Relaxed point defects in ThAl4 (Imma)

Each is one defect in a periodic cell, named by the atoms that it adds and removes. Nearby atoms may have rearranged, and its site needn't be the most stable one. Unless it was free, the lattice is the bulk crystal's, which may come from another functional.

One interstitial H atom (Al16HTh4), relaxed in r2SCAN with the lattice free:
21
Lattice="2.2316 9.8778 6.884 0.0184 -13.1745 -13.768 -0.0368 26.349 13.7679" pbc="T T T"
Th 0.11 -4.932 -8.437
Al 0.056 1.663 -5.257
Al 2.241 0.306 -4.082
Al 2.123 4.925 1.626
Th 2.205 8.233 1.663
Al 2.183 10.283 4.101
Al 2.178 12.949 4.246
Al 2.214 16.692 4.246
H 2.187 21.408 6.454
Al 2.203 10.212 6.793
Al 2.188 19.429 6.793
Al 2.194 13.279 6.961
Al 2.198 16.362 6.961
Al 2.162 20.093 9.564
Al 2.211 22.723 9.564
Al 2.169 16.16 9.686
Al 2.187 21.408 12.218
Th 2.05 24.695 12.215
Al 2.177 27.995 12.235
Th 2.177 27.995 15.425
Al 2.191 32.532 17.868
